Relaxed structures from a DFT study of an adlayer of CH3 on Si-terminated C49-TiSi2(021) (axes a < c < b)

They can include metastable forms and reference structures, such as a clean host or a free molecule. Learned potentials proposed many of the starting structures, and made any amorphous part.

A slab (C15H45Si60Ti30), relaxed in rev-vdW-DF2 with the first 50 atoms held:
150
Lattice="11.7086 0 0 -1.6479 11.592 0 0 0 25" pbc="T T F"
Si 1.822 2.099 6
Si 10.859 4.418 6
Si 8.188 6.736 6
Si 5.517 9.055 6
Si 2.845 11.373 6
Si 8.806 2.053 6.371
Si 6.135 4.371 6.371
Si 3.464 6.689 6.371
Si 0.793 9.008 6.371
Si 9.83 11.326 6.371
Ti 7.108 0.096 7.026
Ti 4.437 2.414 7.026
Ti 1.766 4.732 7.026
Ti -0.906 7.051 7.026
Ti 8.132 9.369 7.026
Ti 11.299 2.226 7.299
Ti 8.627 4.544 7.299
Ti 5.956 6.863 7.299
Ti 3.285 9.181 7.299
Ti 0.614 11.499 7.299
Si 9.6 0.269 7.954
Si 6.929 2.587 7.954
Si 4.258 4.906 7.954
Si 1.586 7.224 7.954
Si -1.085 9.543 7.954
Si 4.876 0.222 8.325
Si 2.205 2.541 8.325
Si -0.466 4.859 8.325
Si 8.571 7.177 8.325
Si 5.9 9.496 8.325
Si 0.732 0.844 9.162
Si 9.77 3.162 9.162
Si 7.098 5.481 9.162
Si 4.427 7.799 9.162
Si 1.756 10.117 9.162
Si 7.717 0.797 9.533
Si 5.045 3.115 9.533
Si 2.374 5.434 9.533
Si -0.297 7.752 9.533
Si 8.74 10.07 9.533
Ti 3.347 1.158 10.188
Ti 0.676 3.477 10.188
Ti 9.713 5.795 10.188
Ti 7.042 8.114 10.188
Ti 4.371 10.432 10.188
Ti 10.209 0.97 10.46
Ti 7.538 3.289 10.46
Ti 4.866 5.607 10.46
Ti 2.195 7.926 10.46
Ti -0.476 10.244 10.46
Si 5.844 1.349 11.131
Si 3.182 3.657 11.126
Si 0.513 5.995 11.111
Si 9.556 8.308 11.096
Si 6.874 10.627 11.106
Si 7.478 5.925 11.439
Si 4.773 8.209 11.448
Si 1.084 1.269 11.457
Si 10.138 3.557 11.462
Si 2.122 10.533 11.479
Si 6.057 4.282 12.332
Si 0.706 8.936 12.446
Si 9.759 11.209 12.422
Si 8.725 1.924 12.454
Si 3.349 6.593 12.454
Si 10.279 6.46 12.73
Si 7.626 8.763 12.711
Si 3.915 1.813 12.814
Si 1.277 4.156 12.806
Si 4.943 11.141 12.819
Ti 8.577 4.504 13.217
Ti 5.91 6.808 13.229
Ti 0.544 11.491 13.239
Ti 11.233 2.14 13.279
Ti 3.27 9.093 13.316
Ti 6.447 2.141 13.548
Ti 3.889 4.367 13.533
Ti 1.047 6.696 13.56
Ti 10.079 9.004 13.56
Ti 7.556 11.245 13.557
Si 5.745 9.272 14.121
Si 11.01 4.603 14.155
Si 8.339 6.925 14.151
Si 1.971 2.374 14.287
Si 3.033 11.536 14.323
H -0.411 7.479 14.702
Si 6.5 4.761 14.873
Si 11.325 0.139 15.136
H 7.138 0.996 15.107
H 5.328 2.209 15.143
Si 9.224 2.791 15.1
H -0.225 9.234 15.065
H 4.09 3.344 15.197
H 2.803 5.157 15.219
H 0.677 10.975 15.206
C 5.208 3.314 15.323
Si 4.363 7.276 15.29
C 0.148 8.231 15.347
Si 2.05 8.676 15.381
H 7.438 10.71 15.513
C 7.813 1.63 15.743
H 0.892 5.997 15.682
H 9.254 8.802 15.743
C 6.516 10.074 15.659
C 0.046 5.284 15.784
C 8.87 7.755 15.805
C -0.256 11.234 15.773
C 3.368 5.772 15.964
C 2.13 2.636 16.21
H 5.78 10.674 16.201
C 4.839 0.111 16.252
H 6.914 9.323 16.344
H 1.693 0.469 16.419
H 8.269 0.866 16.379
H 7.193 2.233 16.421
H 5.283 3.356 16.422
H 0.457 4.452 16.362
H -0.707 5.793 16.397
H 9.593 7.149 16.362
H 7.96 7.834 16.412
H -0.196 8.004 16.364
H -0.401 10.379 16.447
H 2.336 3.671 16.499
H 4.062 5.129 16.523
H 2.936 2.017 16.628
H 3.904 10.944 16.601
H 5.163 1.078 16.656
H 1.183 2.342 16.688
C 6.92 5.049 16.742
H 2.592 6.071 16.686
H 2.222 11.46 16.71
C 9.786 3.242 16.911
H 7.706 5.797 16.891
C 10.773 0.105 17.023
C 4.99 7.829 17.045
H 10.838 2.989 17.093
H 9.652 4.31 17.125
H 7.277 4.112 17.192
H 6.043 7.549 17.181
H 4.909 8.902 17.246
H 9.758 0.438 17.26
H 6.033 5.366 17.312
C 2.045 8.809 17.304
H 9.223 10.657 17.385
H 11.463 0.72 17.624
H 9.187 2.68 17.644
H 1.202 9.451 17.603
H 2.956 9.223 17.744
H 4.412 7.302 17.819
H 1.865 7.817 17.755

A slab (C15H45Si60Ti30), relaxed in rev-vdW-DF2 with the first 50 atoms held:
150
Lattice="11.7086 0 0 -1.6479 11.592 0 0 0 25" pbc="T T F"
Si 1.822 2.099 6
Si 10.859 4.418 6
Si 8.188 6.736 6
Si 5.517 9.055 6
Si 2.845 11.373 6
Si 8.806 2.053 6.371
Si 6.135 4.371 6.371
Si 3.464 6.689 6.371
Si 0.793 9.008 6.371
Si 9.83 11.326 6.371
Ti 7.108 0.096 7.026
Ti 4.437 2.414 7.026
Ti 1.766 4.732 7.026
Ti -0.906 7.051 7.026
Ti 8.132 9.369 7.026
Ti 11.299 2.226 7.299
Ti 8.627 4.544 7.299
Ti 5.956 6.863 7.299
Ti 3.285 9.181 7.299
Ti 0.614 11.499 7.299
Si 9.6 0.269 7.954
Si 6.929 2.587 7.954
Si 4.258 4.906 7.954
Si 1.586 7.224 7.954
Si -1.085 9.543 7.954
Si 4.876 0.222 8.325
Si 2.205 2.541 8.325
Si -0.466 4.859 8.325
Si 8.571 7.177 8.325
Si 5.9 9.496 8.325
Si 0.732 0.844 9.162
Si 9.77 3.162 9.162
Si 7.098 5.481 9.162
Si 4.427 7.799 9.162
Si 1.756 10.117 9.162
Si 7.717 0.797 9.533
Si 5.045 3.115 9.533
Si 2.374 5.434 9.533
Si -0.297 7.752 9.533
Si 8.74 10.07 9.533
Ti 3.347 1.158 10.188
Ti 0.676 3.477 10.188
Ti 9.713 5.795 10.188
Ti 7.042 8.114 10.188
Ti 4.371 10.432 10.188
Ti 10.209 0.97 10.46
Ti 7.538 3.289 10.46
Ti 4.866 5.607 10.46
Ti 2.195 7.926 10.46
Ti -0.476 10.244 10.46
Si 5.844 1.345 11.121
Si 3.173 3.656 11.137
Si 0.515 5.989 11.133
Si 9.564 8.306 11.103
Si 6.863 10.626 11.101
Si 1.083 1.3 11.448
Si 7.49 5.927 11.446
Si 10.147 3.57 11.469
Si 4.781 8.2 11.451
Si 2.118 10.512 11.47
Si 6.065 4.283 12.334
Si 9.7 11.218 12.319
Si 8.723 1.934 12.424
Si 0.693 8.913 12.44
Si 3.374 6.577 12.452
Si 7.631 8.777 12.718
Si 3.918 1.805 12.787
Si 10.331 6.493 12.82
Si 4.912 11.128 12.81
Si 1.279 4.165 12.874
Ti 8.598 4.509 13.234
Ti 0.514 11.489 13.178
Ti 11.228 2.115 13.28
Ti 5.93 6.808 13.251
Ti 3.282 9.073 13.346
Ti 6.46 2.122 13.539
Ti 3.893 4.34 13.538
Ti 1.116 6.756 13.537
Ti 7.517 11.266 13.53
Ti 10.073 9.116 13.57
Si 5.753 9.279 14.128
Si 8.374 6.962 14.165
Si 1.99 2.308 14.29
Si 11.033 4.576 14.25
Si 2.955 11.491 14.31
Si 6.507 4.739 14.867
H -0.207 9.448 14.935
Si 11.349 0.017 14.967
H 7.054 0.825 15.034
H 0.655 10.988 15.04
H 5.322 2.193 15.102
Si 9.102 2.718 15.08
H 4.089 3.318 15.196
C -0.38 10.521 15.213
C 5.214 3.291 15.299
H 2.817 5.117 15.296
H 0.043 7.102 15.258
Si 4.437 7.201 15.376
H 7.454 10.697 15.514
Si 2.344 8.634 15.586
C 7.706 1.488 15.662
H 9.532 8.738 15.728
C 6.582 10.003 15.674
C 9.086 7.715 15.787
C -0.026 4.716 16.043
H 1.015 5.039 16.042
C 3.42 5.695 16.042
C 0.752 7.592 15.973
C 4.797 0.185 16.214
C 2.127 2.341 16.219
H 9.839 7.043 16.213
H 7.058 9.2 16.24
H 8.23 0.752 16.278
H -0.346 10.492 16.314
H 5.868 10.513 16.327
H 7.07 2.038 16.368
H 5.308 3.318 16.397
H -0.043 3.727 16.493
H 8.28 7.832 16.525
H 0.091 8.309 16.477
H 4.918 1.21 16.575
H 2.831 1.569 16.551
H 1.142 2.086 16.628
H 4.099 5.011 16.565
H 4.012 11.198 16.569
H 2.437 3.299 16.657
C 6.928 5.006 16.733
H -0.611 5.393 16.678
H 0.995 6.849 16.739
H 2.259 11.367 16.707
H 2.68 6.004 16.795
H 7.736 5.732 16.886
C 9.326 11.589 16.886
C 9.507 3.04 16.977
C 5.177 7.717 17.099
H 10.021 0.461 17.164
H 7.256 4.053 17.166
H 9.55 4.103 17.234
H 6.244 7.471 17.163
H 9.294 10.538 17.224
H 10.453 2.579 17.286
H 6.052 5.336 17.309
H 5.069 8.779 17.333
H 0.058 0.502 17.462
C 2.441 9.063 17.472
H 8.722 2.58 17.595
H 1.526 9.605 17.766
H 3.302 9.651 17.796
H 4.661 7.153 17.892
H 2.444 8.116 18.038

A slab (C15H45Si60Ti30), relaxed in rev-vdW-DF2 with the first 50 atoms held:
150
Lattice="11.7086 0 0 -1.6479 11.592 0 0 0 25" pbc="T T F"
Si 1.822 2.099 6
Si 10.859 4.418 6
Si 8.188 6.736 6
Si 5.517 9.055 6
Si 2.845 11.373 6
Si 8.806 2.053 6.371
Si 6.135 4.371 6.371
Si 3.464 6.689 6.371
Si 0.793 9.008 6.371
Si 9.83 11.326 6.371
Ti 7.108 0.096 7.026
Ti 4.437 2.414 7.026
Ti 1.766 4.732 7.026
Ti -0.906 7.051 7.026
Ti 8.132 9.369 7.026
Ti 11.299 2.226 7.299
Ti 8.627 4.544 7.299
Ti 5.956 6.863 7.299
Ti 3.285 9.181 7.299
Ti 0.614 11.499 7.299
Si 9.6 0.269 7.954
Si 6.929 2.587 7.954
Si 4.258 4.906 7.954
Si 1.586 7.224 7.954
Si -1.085 9.543 7.954
Si 4.876 0.222 8.325
Si 2.205 2.541 8.325
Si -0.466 4.859 8.325
Si 8.571 7.177 8.325
Si 5.9 9.496 8.325
Si 0.732 0.844 9.162
Si 9.77 3.162 9.162
Si 7.098 5.481 9.162
Si 4.427 7.799 9.162
Si 1.756 10.117 9.162
Si 7.717 0.797 9.533
Si 5.045 3.115 9.533
Si 2.374 5.434 9.533
Si -0.297 7.752 9.533
Si 8.74 10.07 9.533
Ti 3.347 1.158 10.188
Ti 0.676 3.477 10.188
Ti 9.713 5.795 10.188
Ti 7.042 8.114 10.188
Ti 4.371 10.432 10.188
Ti 10.209 0.97 10.46
Ti 7.538 3.289 10.46
Ti 4.866 5.607 10.46
Ti 2.195 7.926 10.46
Ti -0.476 10.244 10.46
Si 5.844 1.349 11.131
Si 3.182 3.657 11.126
Si 0.513 5.995 11.111
Si 9.556 8.308 11.097
Si 6.874 10.627 11.106
Si 7.478 5.924 11.439
Si 4.773 8.208 11.448
Si 1.084 1.269 11.457
Si 10.138 3.557 11.462
Si 2.122 10.533 11.479
Si 6.057 4.282 12.332
Si 0.705 8.936 12.447
Si 9.759 11.208 12.421
Si 8.725 1.924 12.454
Si 3.349 6.593 12.453
Si 10.279 6.46 12.731
Si 7.626 8.763 12.711
Si 3.915 1.813 12.814
Si 1.277 4.156 12.807
Si 4.943 11.142 12.818
Ti 8.577 4.503 13.217
Ti 5.91 6.808 13.229
Ti 0.544 11.491 13.239
Ti 11.233 2.139 13.279
Ti 3.27 9.094 13.316
Ti 6.447 2.141 13.548
Ti 3.888 4.368 13.533
Ti 1.048 6.695 13.56
Ti 10.078 9.005 13.56
Ti 7.557 11.245 13.557
Si 5.744 9.272 14.121
Si 11.009 4.602 14.155
Si 8.339 6.925 14.151
Si 1.971 2.374 14.287
Si 3.034 11.537 14.323
H -0.409 7.479 14.702
Si 6.5 4.761 14.873
Si 11.325 0.135 15.135
H 7.136 0.995 15.108
H 5.327 2.211 15.143
Si 9.223 2.79 15.1
H -0.224 9.232 15.069
H 4.089 3.345 15.197
H 2.801 5.155 15.219
H 0.677 10.973 15.205
C 5.207 3.315 15.323
Si 4.361 7.275 15.289
C 0.151 8.229 15.349
Si 2.051 8.677 15.382
H 7.437 10.71 15.513
C 7.811 1.63 15.743
H 0.89 5.993 15.685
H 9.255 8.802 15.743
C 6.515 10.074 15.658
C 0.042 5.281 15.786
C 8.87 7.755 15.804
C -0.256 11.234 15.772
C 3.365 5.772 15.964
C 2.127 2.637 16.21
H 5.78 10.675 16.2
C 4.838 0.112 16.252
H 6.913 9.323 16.344
H 1.694 0.47 16.416
H 8.268 0.865 16.378
H 7.192 2.232 16.421
H 5.282 3.358 16.422
H 0.451 4.448 16.364
H -0.711 5.791 16.398
H 9.593 7.15 16.362
H 7.96 7.835 16.412
H -0.193 8 16.366
H -0.401 10.38 16.448
H 2.331 3.672 16.498
H 4.057 5.13 16.525
H 2.935 2.02 16.63
H 3.905 10.947 16.601
H 5.161 1.08 16.656
H 1.181 2.341 16.687
C 6.922 5.048 16.742
H 2.588 6.073 16.684
H 2.222 11.459 16.71
C 9.786 3.236 16.912
H 7.708 5.796 16.892
C 10.772 0.098 17.02
C 4.99 7.828 17.044
H 10.839 2.983 17.093
H 9.652 4.303 17.13
H 7.279 4.11 17.191
H 6.044 7.548 17.179
H 4.909 8.902 17.244
H 9.757 0.433 17.258
H 6.036 5.364 17.313
C 2.047 8.812 17.305
H 9.219 10.649 17.379
H 11.463 0.709 17.625
H 9.187 2.671 17.643
H 1.204 9.455 17.603
H 2.958 9.226 17.744
H 4.412 7.301 17.819
H 1.867 7.821 17.756

A slab (C15H45Si60Ti30), relaxed in rev-vdW-DF2 with the first 50 atoms held:
150
Lattice="11.7086 0 0 -1.6479 11.592 0 0 0 25" pbc="T T F"
Si 1.822 2.099 6
Si 10.859 4.418 6
Si 8.188 6.736 6
Si 5.517 9.055 6
Si 2.845 11.373 6
Si 8.806 2.053 6.371
Si 6.135 4.371 6.371
Si 3.464 6.689 6.371
Si 0.793 9.008 6.371
Si 9.83 11.326 6.371
Ti 7.108 0.096 7.026
Ti 4.437 2.414 7.026
Ti 1.766 4.732 7.026
Ti -0.906 7.051 7.026
Ti 8.132 9.369 7.026
Ti 11.299 2.226 7.299
Ti 8.627 4.544 7.299
Ti 5.956 6.863 7.299
Ti 3.285 9.181 7.299
Ti 0.614 11.499 7.299
Si 9.6 0.269 7.954
Si 6.929 2.587 7.954
Si 4.258 4.906 7.954
Si 1.586 7.224 7.954
Si -1.085 9.543 7.954
Si 4.876 0.222 8.325
Si 2.205 2.541 8.325
Si -0.466 4.859 8.325
Si 8.571 7.177 8.325
Si 5.9 9.496 8.325
Si 0.732 0.844 9.162
Si 9.77 3.162 9.162
Si 7.098 5.481 9.162
Si 4.427 7.799 9.162
Si 1.756 10.117 9.162
Si 7.717 0.797 9.533
Si 5.045 3.115 9.533
Si 2.374 5.434 9.533
Si -0.297 7.752 9.533
Si 8.74 10.07 9.533
Ti 3.347 1.158 10.188
Ti 0.676 3.477 10.188
Ti 9.713 5.795 10.188
Ti 7.042 8.114 10.188
Ti 4.371 10.432 10.188
Ti 10.209 0.97 10.46
Ti 7.538 3.289 10.46
Ti 4.866 5.607 10.46
Ti 2.195 7.926 10.46
Ti -0.476 10.244 10.46
Si 5.847 1.339 11.12
Si 3.173 3.664 11.13
Si 0.508 5.972 11.129
Si 9.546 8.3 11.121
Si 6.873 10.614 11.112
Si 2.151 10.554 11.448
Si 1.083 1.293 11.454
Si 10.133 3.615 11.459
Si 7.473 5.929 11.466
Si 4.801 8.245 11.463
Si 8.74 1.954 12.348
Si 0.704 8.884 12.303
Si 6.061 4.279 12.365
Si 3.381 6.587 12.355
Si 9.774 11.27 12.435
Si 3.928 1.839 12.806
Si 10.286 6.453 12.824
Si 7.619 8.793 12.826
Si 4.944 11.087 12.807
Si 1.246 4.133 12.854
Ti 5.879 6.822 13.241
Ti 3.201 9.131 13.236
Ti 0.583 11.439 13.165
Ti 11.208 2.212 13.299
Ti 8.543 4.517 13.275
Ti 6.53 2.066 13.519
Ti 3.852 4.398 13.544
Ti 1.171 6.74 13.539
Ti 10.244 9.014 13.523
Ti 7.504 11.348 13.486
Si 1.941 2.236 14.315
Si 11.014 4.627 14.335
Si 8.372 6.989 14.308
Si 5.7 9.266 14.294
Si 3.01 11.572 14.283
Si 0.993 9.443 14.843
H 8.494 9.998 14.759
Si 6.372 4.868 14.943
Si 3.763 7.142 14.899
Si 8.977 2.618 15.018
H 6.838 0.888 15.099
H 5.44 2.214 15.128
H 2.659 4.511 15.1
H -0.012 6.793 15.1
H 4.176 3.314 15.242
H -1.462 10.397 15.16
H 6.612 11.55 15.223
H 10.532 7.988 15.27
C 7.92 1.015 15.375
Si 11.043 0.96 15.381
C 5.288 3.296 15.37
C 2.678 5.588 15.406
H 1.582 5.769 15.39
C -0.063 7.881 15.351
C 9.174 10.611 15.426
C 4.84 0.208 16.208
C 2.131 2.465 16.235
C 8.536 7.296 16.22
C 5.985 9.555 16.19
C -0.495 4.862 16.256
H 0.098 7.87 16.439
H 6.989 9.918 16.432
H 8.98 10.236 16.442
H 7.871 1.026 16.476
H 5.387 3.273 16.468
H 2.897 5.526 16.484
H 5.783 0.634 16.566
H 4.037 0.852 16.581
H 3.097 2.807 16.625
H 1.367 3.175 16.573
H 0.491 5.183 16.609
H 10.479 5.585 16.633
H 9.42 7.836 16.573
H 7.668 7.869 16.555
H 5.26 10.28 16.578
H 1.908 1.504 16.714
H 11.005 3.899 16.73
H 8.509 6.33 16.739
C 3.527 7.832 16.711
H 5.829 8.617 16.734
C 0.736 10.142 16.66
H 3.078 10.82 16.683
H 0.833 11.228 16.724
C 8.701 3.262 16.837
C 6.139 5.511 16.776
H 3.675 8.911 16.787
H 6.259 6.59 16.882
H 7.64 3.054 17.043
H 8.853 4.337 16.954
H 2.478 7.624 16.979
H -0.29 9.881 16.962
H 5.1 5.269 17.052
C 11.123 1.084 17.298
H 1.421 9.688 17.395
H 6.798 5.014 17.504
H 4.167 7.333 17.457
H 9.289 2.741 17.605
H 0.199 0.395 17.651
H 10.172 0.732 17.732
H 11.344 2.081 17.697

A slab (C16H48Si60Ti30), relaxed in rev-vdW-DF2 with the first 50 atoms held:
154
Lattice="11.7086 0 0 -1.6479 11.592 0 0 0 25" pbc="T T F"
Si 1.822 2.099 6
Si 10.859 4.418 6
Si 8.188 6.736 6
Si 5.517 9.055 6
Si 2.845 11.373 6
Si 8.806 2.053 6.371
Si 6.135 4.371 6.371
Si 3.464 6.689 6.371
Si 0.793 9.008 6.371
Si 9.83 11.326 6.371
Ti 7.108 0.096 7.026
Ti 4.437 2.414 7.026
Ti 1.766 4.732 7.026
Ti -0.906 7.051 7.026
Ti 8.132 9.369 7.026
Ti 11.299 2.226 7.299
Ti 8.627 4.544 7.299
Ti 5.956 6.863 7.299
Ti 3.285 9.181 7.299
Ti 0.614 11.499 7.299
Si 9.6 0.269 7.954
Si 6.929 2.587 7.954
Si 4.258 4.906 7.954
Si 1.586 7.224 7.954
Si -1.085 9.543 7.954
Si 4.876 0.222 8.325
Si 2.205 2.541 8.325
Si -0.466 4.859 8.325
Si 8.571 7.177 8.325
Si 5.9 9.496 8.325
Si 0.732 0.844 9.162
Si 9.77 3.162 9.162
Si 7.098 5.481 9.162
Si 4.427 7.799 9.162
Si 1.756 10.117 9.162
Si 7.717 0.797 9.533
Si 5.045 3.115 9.533
Si 2.374 5.434 9.533
Si -0.297 7.752 9.533
Si 8.74 10.07 9.533
Ti 3.347 1.158 10.188
Ti 0.676 3.477 10.188
Ti 9.713 5.795 10.188
Ti 7.042 8.114 10.188
Ti 4.371 10.432 10.188
Ti 10.209 0.97 10.46
Ti 7.538 3.289 10.46
Ti 4.866 5.607 10.46
Ti 2.195 7.926 10.46
Ti -0.476 10.244 10.46
Si 5.866 1.348 11.106
Si 3.183 3.668 11.096
Si 0.515 5.99 11.095
Si 9.541 8.307 11.088
Si 6.875 10.628 11.09
Si 4.811 8.207 11.448
Si 1.063 1.272 11.482
Si 10.148 3.553 11.53
Si 7.442 5.875 11.46
Si 2.105 10.532 11.453
Si 3.328 6.545 12.29
Si 8.671 1.918 12.401
Si 6.054 4.299 12.492
Si 0.728 8.913 12.461
Si 9.745 11.221 12.462
Si 3.973 1.86 12.725
Si 1.242 4.151 12.71
Si 10.363 6.451 12.708
Si 7.54 8.849 12.756
Si 5.029 11.056 12.778
Ti 3.264 9.079 13.217
Ti 8.601 4.508 13.341
Ti 5.868 6.784 13.281
Ti 0.582 11.489 13.263
Ti 3.756 4.389 13.548
Ti 10.11 9.004 13.521
Ti 7.496 11.342 13.536
Ti 6.418 2.064 13.578
Ti 11.231 2.13 13.552
Ti 1.162 6.62 13.587
Si 8.428 7.047 13.962
Si 3.11 11.542 14.032
Si 2.055 2.38 14.06
Si -0.648 4.667 14.312
Si 5.625 9.185 14.311
Si 3.538 6.747 14.799
Si 8.688 2.001 14.947
H -0.161 7.523 14.884
Si -1.478 11.245 15.016
H 2.92 0.026 15.215
Si 5.832 4.124 15.32
H 6.403 6.742 15.338
H -0.225 9.243 15.264
H 8.461 4.602 15.383
Si 2.158 8.868 15.369
H 9.283 9.051 15.369
H 7.5 10.741 15.371
H 3.338 4.102 15.526
C 9.53 4.868 15.55
H 1.454 5.863 15.466
C 8.9 7.997 15.548
C 0.328 8.307 15.524
H 6.122 1.522 15.604
C 2.843 3.086 15.623
C 8.775 0.148 15.725
C 5.412 0.648 15.666
C 0.498 5.33 15.708
C 0.316 11.513 15.779
C -0.282 2.234 15.934
H 3.629 2.422 15.981
C 6.425 5.833 15.984
H 9.55 5.855 16.004
H 7.975 8.213 16.091
H 0.885 4.442 16.21
C 5.763 9.188 16.242
H 4.328 11.46 16.187
H 6.145 11.553 16.156
H 4.607 0.975 16.335
H 0.722 2.022 16.305
H 9.849 4.161 16.318
H 9.606 7.547 16.253
H 1.943 0.805 16.427
H 11.178 3.196 16.392
H 7.424 5.827 16.443
H -0.047 5.924 16.448
H 0.477 10.653 16.433
H 10.785 1.523 16.457
H 2.143 3.25 16.452
H 9.449 0.371 16.552
H 0.054 8.026 16.553
H 5.502 8.18 16.579
H 6.736 9.444 16.675
H 5.029 9.871 16.683
C 8.406 2.479 16.835
H 5.719 6.052 16.794
C 3.401 6.545 16.768
C 9.733 10.752 16.881
H 8.015 3.488 16.97
H 3.572 5.486 16.991
H 2.396 6.782 17.144
H 8.731 10.352 17.064
H 7.656 1.783 17.234
C 5.473 3.564 17.187
C 2.46 9.395 17.199
H -1.265 9.96 17.163
H 2.44 10.491 17.272
H 9.313 2.369 17.448
H 5.484 2.491 17.404
H 4.114 7.131 17.359
H 4.499 3.949 17.525
H 11.554 0.004 17.566
H 3.422 9.062 17.599
H 6.232 4.033 17.831
H 1.668 9.003 17.858

A slab (C16H48Si60Ti30), relaxed in rev-vdW-DF2 with the first 50 atoms held:
154
Lattice="11.7086 0 0 -1.6479 11.592 0 0 0 25" pbc="T T F"
Si 1.822 2.099 6
Si 10.859 4.418 6
Si 8.188 6.736 6
Si 5.517 9.055 6
Si 2.845 11.373 6
Si 8.806 2.053 6.371
Si 6.135 4.371 6.371
Si 3.464 6.689 6.371
Si 0.793 9.008 6.371
Si 9.83 11.326 6.371
Ti 7.108 0.096 7.026
Ti 4.437 2.414 7.026
Ti 1.766 4.732 7.026
Ti -0.906 7.051 7.026
Ti 8.132 9.369 7.026
Ti 11.299 2.226 7.299
Ti 8.627 4.544 7.299
Ti 5.956 6.863 7.299
Ti 3.285 9.181 7.299
Ti 0.614 11.499 7.299
Si 9.6 0.269 7.954
Si 6.929 2.587 7.954
Si 4.258 4.906 7.954
Si 1.586 7.224 7.954
Si -1.085 9.543 7.954
Si 4.876 0.222 8.325
Si 2.205 2.541 8.325
Si -0.466 4.859 8.325
Si 8.571 7.177 8.325
Si 5.9 9.496 8.325
Si 0.732 0.844 9.162
Si 9.77 3.162 9.162
Si 7.098 5.481 9.162
Si 4.427 7.799 9.162
Si 1.756 10.117 9.162
Si 7.717 0.797 9.533
Si 5.045 3.115 9.533
Si 2.374 5.434 9.533
Si -0.297 7.752 9.533
Si 8.74 10.07 9.533
Ti 3.347 1.158 10.188
Ti 0.676 3.477 10.188
Ti 9.713 5.795 10.188
Ti 7.042 8.114 10.188
Ti 4.371 10.432 10.188
Ti 10.209 0.97 10.46
Ti 7.538 3.289 10.46
Ti 4.866 5.607 10.46
Ti 2.195 7.926 10.46
Ti -0.476 10.244 10.46
Si 5.866 1.348 11.106
Si 3.183 3.668 11.096
Si 0.515 5.99 11.095
Si 9.541 8.307 11.088
Si 6.875 10.627 11.09
Si 4.811 8.207 11.449
Si 1.063 1.272 11.483
Si 10.147 3.552 11.53
Si 7.442 5.875 11.46
Si 2.104 10.532 11.453
Si 3.328 6.545 12.29
Si 8.671 1.918 12.401
Si 6.054 4.299 12.494
Si 0.728 8.913 12.461
Si 9.744 11.221 12.461
Si 3.972 1.861 12.725
Si 1.242 4.151 12.71
Si 10.363 6.451 12.708
Si 7.54 8.848 12.757
Si 5.03 11.055 12.778
Ti 3.264 9.079 13.217
Ti 8.601 4.508 13.341
Ti 5.867 6.784 13.282
Ti 0.582 11.49 13.263
Ti 3.756 4.388 13.549
Ti 10.109 9.004 13.521
Ti 7.496 11.341 13.536
Ti 6.418 2.064 13.578
Ti 11.23 2.129 13.552
Ti 1.162 6.62 13.587
Si 8.427 7.047 13.964
Si 3.11 11.541 14.031
Si 2.055 2.381 14.061
Si -0.65 4.667 14.311
Si 5.624 9.184 14.312
Si 3.537 6.746 14.8
Si 8.689 2 14.947
H -0.161 7.525 14.884
Si -1.476 11.247 15.016
H 2.923 0.029 15.214
Si 5.832 4.124 15.324
H 6.403 6.74 15.342
H -0.226 9.245 15.262
H 8.458 4.599 15.381
Si 2.158 8.867 15.37
H 9.282 9.049 15.371
H 7.499 10.738 15.371
H 3.342 4.099 15.527
C 9.528 4.865 15.548
H 1.452 5.861 15.466
C 8.9 7.996 15.55
C 0.327 8.31 15.523
H 6.122 1.522 15.604
C 2.842 3.087 15.624
C 8.774 0.146 15.725
C 5.412 0.648 15.665
C 0.494 5.331 15.707
C 0.318 11.514 15.779
C -0.283 2.232 15.935
H 3.623 2.42 15.986
C 6.425 5.832 15.989
H 9.547 5.851 16.005
H 7.976 8.209 16.094
H 0.878 4.444 16.213
C 5.763 9.188 16.243
H 4.326 11.46 16.187
H 6.144 11.552 16.154
H 4.606 0.976 16.333
H 0.721 2.02 16.308
H 9.847 4.155 16.315
H 9.607 7.545 16.254
H 1.945 0.805 16.428
H 11.177 3.195 16.392
H 2.139 3.256 16.45
H 7.425 5.825 16.446
H -0.051 5.928 16.446
H 0.48 10.653 16.432
H 10.784 1.522 16.458
H 9.448 0.369 16.553
H 0.052 8.031 16.553
H 5.5 8.181 16.579
H 6.737 9.44 16.675
H 5.032 9.873 16.684
C 8.405 2.477 16.835
H 5.72 6.051 16.8
C 3.4 6.543 16.768
C 9.734 10.752 16.879
H 8.015 3.486 16.971
H 3.569 5.482 16.99
H 2.395 6.781 17.145
H 8.733 10.35 17.061
H 7.653 1.781 17.233
C 5.471 3.562 17.189
C 2.462 9.392 17.199
H -1.263 9.961 17.161
H 2.437 10.488 17.274
H 9.311 2.365 17.449
H 5.479 2.489 17.404
H 4.115 7.126 17.36
H 4.498 3.949 17.528
H 11.552 0.004 17.565
H 3.427 9.063 17.594
H 6.231 4.028 17.834
H 1.674 8.996 17.86
